Relaxed structures: Fdd2 TiP2S6(110) on P63/mmc CaIn2P2(0001)

1 cell of TiP2S6(110) on 10 of CaIn2P2(0001), with [1-10] along [1-100]; the film is strained by +4.0% and −4.2% in the plane and +0.6% along its normal. The learned potential PET-MAD placed the film on the substrate, for up to three pairs of terminations. DFT then relaxed up to 6 Å on each side of the interface, with the rest of the substrate held and the rest of the film rigid, and the same atoms of each slab alone.

The interface (30 Ca, 60 In, 84 P, 72 S and 12 Ti atoms), relaxed in r2SCAN+rVV10:
258
Lattice="0 6.9899 0 -20.178 0 0 0 0 57.6" pbc="T T F"
In -18.161 1.164 6.553
In -14.125 1.164 6.553
In -10.089 1.164 6.553
In -6.054 1.164 6.553
In -2.018 1.164 6.553
In -16.143 4.659 6.553
In -12.107 4.659 6.553
In -8.072 4.659 6.553
In -4.036 4.659 6.553
In 0 4.659 6.553
P -16.142 2.332 7.809
P -12.106 2.332 7.809
P -8.07 2.332 7.809
P -4.035 2.332 7.809
P 0.001 2.332 7.809
P -18.159 5.827 7.809
P -14.124 5.827 7.809
P -10.088 5.827 7.809
P -6.053 5.827 7.809
P -2.017 5.827 7.809
Ca -16.141 0.003 9.537
Ca -12.105 0.003 9.537
Ca -8.069 0.003 9.537
Ca -4.034 0.003 9.537
Ca 0.002 0.003 9.537
Ca -18.159 3.498 9.537
Ca -14.123 3.498 9.537
Ca -10.087 3.498 9.537
Ca -6.052 3.498 9.537
Ca -2.016 3.498 9.537
P -18.16 1.165 11.354
P -14.125 1.165 11.354
P -10.089 1.165 11.354
P -6.053 1.165 11.354
P -2.018 1.165 11.354
P -16.142 4.66 11.354
P -12.107 4.66 11.354
P -8.071 4.66 11.354
P -4.036 4.66 11.354
P 0 4.66 11.354
In -16.142 2.33 12.531
In -12.107 2.33 12.531
In -8.071 2.33 12.531
In -4.036 2.33 12.531
In 0 2.33 12.531
In -18.16 5.825 12.531
In -14.125 5.825 12.531
In -10.089 5.825 12.531
In -6.053 5.825 12.531
In -2.018 5.825 12.531
In -16.142 2.33 15.311
In -12.107 2.33 15.311
In -8.071 2.33 15.311
In -4.036 2.33 15.311
In 0 2.33 15.311
In -18.16 5.825 15.311
In -14.125 5.825 15.311
In -10.089 5.825 15.311
In -6.053 5.825 15.311
In -2.018 5.825 15.311
P -18.16 1.165 16.488
P -14.125 1.165 16.488
P -10.089 1.165 16.488
P -6.053 1.165 16.488
P -2.018 1.165 16.488
P -16.142 4.66 16.488
P -12.107 4.66 16.488
P -8.071 4.66 16.488
P -4.036 4.66 16.488
P 0 4.66 16.488
Ca -16.142 0 18.276
Ca -12.107 0 18.276
Ca -8.071 0 18.276
Ca -4.036 0 18.276
Ca 0 0 18.276
Ca -18.16 3.495 18.276
Ca -14.125 3.495 18.276
Ca -10.089 3.495 18.276
Ca -6.053 3.495 18.276
Ca -2.018 3.495 18.276
P -16.142 2.33 20.065
P -12.107 2.33 20.065
P -8.071 2.33 20.065
P -4.036 2.33 20.065
P 0 2.33 20.065
P -18.16 5.825 20.065
P -14.125 5.825 20.065
P -10.089 5.825 20.065
P -6.053 5.825 20.065
P -2.018 5.825 20.065
In -18.16 1.165 21.242
In -14.125 1.165 21.242
In -10.089 1.165 21.242
In -6.053 1.165 21.242
In -2.018 1.165 21.242
In -16.142 4.66 21.242
In -12.107 4.66 21.242
In -8.071 4.66 21.242
In -4.036 4.66 21.242
In 0 4.66 21.242
In -18.16 1.165 24.022
In -14.125 1.165 24.022
In -10.089 1.165 24.022
In -6.053 1.165 24.022
In -2.018 1.165 24.022
In -16.142 4.66 24.022
In -12.107 4.66 24.022
In -8.071 4.66 24.022
In -4.036 4.66 24.022
In 0 4.66 24.022
P -16.142 2.33 25.198
P -12.107 2.33 25.198
P -8.071 2.33 25.198
P -4.036 2.33 25.198
P 0 2.33 25.198
P -18.16 5.825 25.198
P -14.125 5.825 25.198
P -10.089 5.825 25.198
P -6.053 5.825 25.198
P -2.018 5.825 25.198
Ca -16.076 0.026 26.907
Ca -0.003 0.006 26.903
Ca -18.159 3.49 26.896
Ca -14.016 3.473 26.961
Ca -6.099 3.532 27.007
Ca -2.063 3.527 26.971
Ca -8.129 6.931 27.033
Ca -4.102 6.951 26.995
Ca -10.139 3.511 27.057
Ca -12.02 6.986 27.056
P -16.16 4.651 28.642
P -6.046 1.088 28.742
P -14.08 1.187 28.738
P -12.089 4.619 28.719
P -10.123 1.118 28.831
P -1.948 1.166 28.768
P -8.06 4.71 28.791
P -18.166 1.207 28.872
P -0.08 4.749 28.884
P -4.047 4.703 29.067
In -8.111 2.352 29.446
In -14.048 5.809 29.613
In -16.029 2.349 29.744
In -18.122 5.798 29.727
In -4.087 2.288 29.788
In -0.026 2.398 29.859
In -2.123 5.963 30.112
In -12.036 2.408 30.545
In -10.147 5.782 30.493
In -6.248 5.858 30.608
S -3.877 0.759 31.769
S -14.158 5.684 32.121
S -15.875 2.611 32.228
S -17.603 5.656 32.19
S -19.773 2.599 32.33
S -0.66 6.07 32.363
P -15.809 4.615 32.547
P -1.363 2.421 33.508
Ti -3.73 1.546 33.884
Ti -19.375 4.754 33.858
P -0.912 0.262 34.115
S -4.278 3.69 34.774
P -15.964 4.777 34.762
S -5.747 0.759 34.982
S -9.37 0.83 35.144
S -0.765 3.531 35.142
S -7.605 3.653 35.084
S -19.354 6.642 35.13
S -15.951 6.783 35.085
S -2.622 6.887 35.145
S -17.61 3.691 35.162
S -12.647 0.371 35.283
S -10.799 4.015 35.321
P -5.882 2.696 35.543
S -14.309 4.012 35.571
P -10.908 0.315 36.33
Ti -9.214 2.74 36.677
Ti -14.228 6.206 36.709
P -10.892 5.165 36.984
P -5.879 2.797 37.789
S -14.368 1.33 37.96
S -10.782 1.444 38.014
S -9.328 4.7 38.148
S -12.613 5.025 38.051
S -17.663 1.332 38.24
S -5.757 4.768 38.221
S -7.601 1.834 38.264
S -15.825 5.401 38.325
S -19.416 5.527 38.348
S -0.708 1.741 38.486
S -2.526 5.122 38.456
S -4.295 1.879 38.591
P -15.951 0.382 38.75
P -0.794 5.041 39.508
Ti -19.281 0.494 39.837
Ti -4.124 3.979 39.85
P -0.809 2.897 40.143
P -15.968 0.544 40.949
S -4.279 6.067 41.12
S -2.524 2.772 41.211
S -0.693 6.181 41.173
S -19.417 2.447 41.307
S -15.846 2.515 41.38
S -7.574 6.069 41.4
S -17.69 6.571 41.423
S -5.736 3.149 41.485
S -9.327 3.274 41.508
S -12.615 2.869 41.616
S -10.797 6.479 41.646
S -14.384 6.616 41.751
P -5.862 5.12 41.909
P -10.883 2.788 42.667
Ti -14.213 1.727 43.01
Ti -9.192 5.231 42.997
P -10.898 0.645 43.303
P -5.879 5.281 44.108
S -14.368 3.815 44.28
S -10.782 3.928 44.333
S -12.613 0.519 44.37
S -9.328 0.195 44.467
S -5.757 0.263 44.54
S -15.825 0.896 44.644
S -17.663 3.817 44.56
S -7.601 4.319 44.583
S -19.416 1.022 44.667
S -2.526 0.616 44.775
S -0.708 4.226 44.806
S -4.295 4.363 44.911
P -15.951 2.867 45.069
P -0.809 0.529 45.818
Ti -19.308 2.969 46.139
Ti -4.172 6.502 46.227
P -0.82 5.382 46.482
S -4.198 1.673 47.25
P -15.906 2.827 47.286
S -0.697 1.688 47.477
S -19.418 4.888 47.635
S -2.516 5.319 47.574
S -14.321 1.642 47.758
S -17.668 2.038 47.799
S -12.448 5.846 47.834
S -11.082 2.684 47.892
S -15.414 4.699 47.916
S -5.733 5.886 47.907
S -7.392 1.937 47.964
S -9.078 6.124 48.003
P -5.674 0.892 48.395
Ti -13.297 3.682 48.385
P -10.761 5.787 49.011
Ti -8.766 0.949 49.633
P -10.821 3.632 49.664
S -10.85 0.021 50.595
P -5.233 1.172 50.585
S -12.669 3.603 50.614
S -9.242 3.11 50.764
S -5.222 3.077 50.892
S -7.252 0.322 51.088
S -3.916 6.852 51.091

The strained slab of Fdd2 TiP2S6(110) alone (24 P, 72 S and 12 Ti atoms), relaxed in r2SCAN+rVV10:
108
Lattice="0 6.9899 0 -20.178 0 0 0 0 33.6" pbc="T T F"
S -17.334 5.379 7.143
S -13.975 5.855 7.136
S -15.239 2.608 7.309
S -19.331 2.622 7.376
S -2.557 2.078 7.622
P -15.246 4.504 7.644
S -0.744 5.702 7.617
P -0.674 2.054 8.523
Ti -18.841 4.738 8.575
P -0.609 6.92 9.202
P -15.72 4.784 9.823
Ti -3.126 2.033 9.861
S -17.469 3.758 10.225
S -19.12 6.566 10.222
S -5.242 0.993 10.3
S -0.914 3.044 10.296
S -15.771 6.783 10.3
S -7.522 3.626 10.417
S -2.296 6.886 10.416
S -9.307 0.831 10.549
S -4.176 4.047 10.507
S -12.585 0.379 10.645
S -10.726 4.014 10.707
P -5.764 2.847 10.956
S -14.253 4.009 10.972
P -10.873 0.306 11.705
Ti -14.229 6.181 12
Ti -9.193 2.734 12.069
P -10.86 5.168 12.378
P -5.832 2.802 13.169
S -14.321 1.335 13.341
S -10.735 1.449 13.394
S -12.566 5.03 13.431
S -9.28 4.705 13.528
S -17.615 1.338 13.621
S -7.553 1.84 13.644
S -5.71 4.774 13.601
S -15.777 5.407 13.705
S -19.368 5.532 13.728
S -2.478 5.127 13.836
S -0.66 1.747 13.867
S -4.247 1.884 13.972
P -15.903 0.388 14.13
P -0.747 5.046 14.888
Ti -19.233 0.499 15.218
Ti -4.077 3.985 15.23
P -0.762 2.903 15.524
P -15.921 0.55 16.329
S -4.232 6.073 16.5
S -2.477 2.778 16.591
S -0.646 6.187 16.554
S -19.369 2.453 16.687
S -15.799 2.521 16.761
S -7.526 6.075 16.78
S -17.642 6.577 16.804
S -5.688 3.154 16.865
S -9.279 3.28 16.888
S -12.567 2.875 16.996
S -10.749 6.484 17.026
S -14.336 6.622 17.131
P -5.814 5.125 17.29
P -10.836 2.794 18.048
Ti -14.166 1.732 18.39
Ti -9.144 5.237 18.377
P -10.851 0.65 18.683
P -5.832 5.287 19.488
S -14.321 3.82 19.66
S -10.735 3.934 19.713
S -9.28 0.2 19.847
S -12.566 0.525 19.751
S -5.71 0.269 19.92
S -17.615 3.822 19.94
S -15.777 0.902 20.025
S -19.368 1.027 20.048
S -7.553 4.324 19.963
S -2.478 0.622 20.156
S -0.66 4.232 20.186
S -4.247 4.369 20.291
P -15.903 2.873 20.449
P -0.761 0.535 21.198
Ti -19.26 2.974 21.519
Ti -4.124 6.508 21.608
P -0.772 5.388 21.862
S -4.15 1.679 22.631
P -15.859 2.832 22.666
S -0.649 1.694 22.857
S -19.371 4.893 23.015
S -2.469 5.325 22.954
S -14.273 1.648 23.139
S -17.62 2.044 23.179
S -12.4 5.852 23.214
S -7.345 1.943 23.344
S -11.034 2.69 23.272
S -15.366 4.705 23.296
S -5.686 5.892 23.287
S -9.03 6.13 23.384
P -5.627 0.898 23.775
Ti -13.25 3.687 23.766
P -10.714 5.793 24.391
Ti -8.719 0.955 25.013
P -10.773 3.638 25.044
S -10.803 0.026 25.976
P -5.186 1.177 25.965
S -12.621 3.609 25.994
S -9.194 3.116 26.145
S -5.174 3.083 26.273
S -7.204 0.327 26.468
S -3.868 6.858 26.471
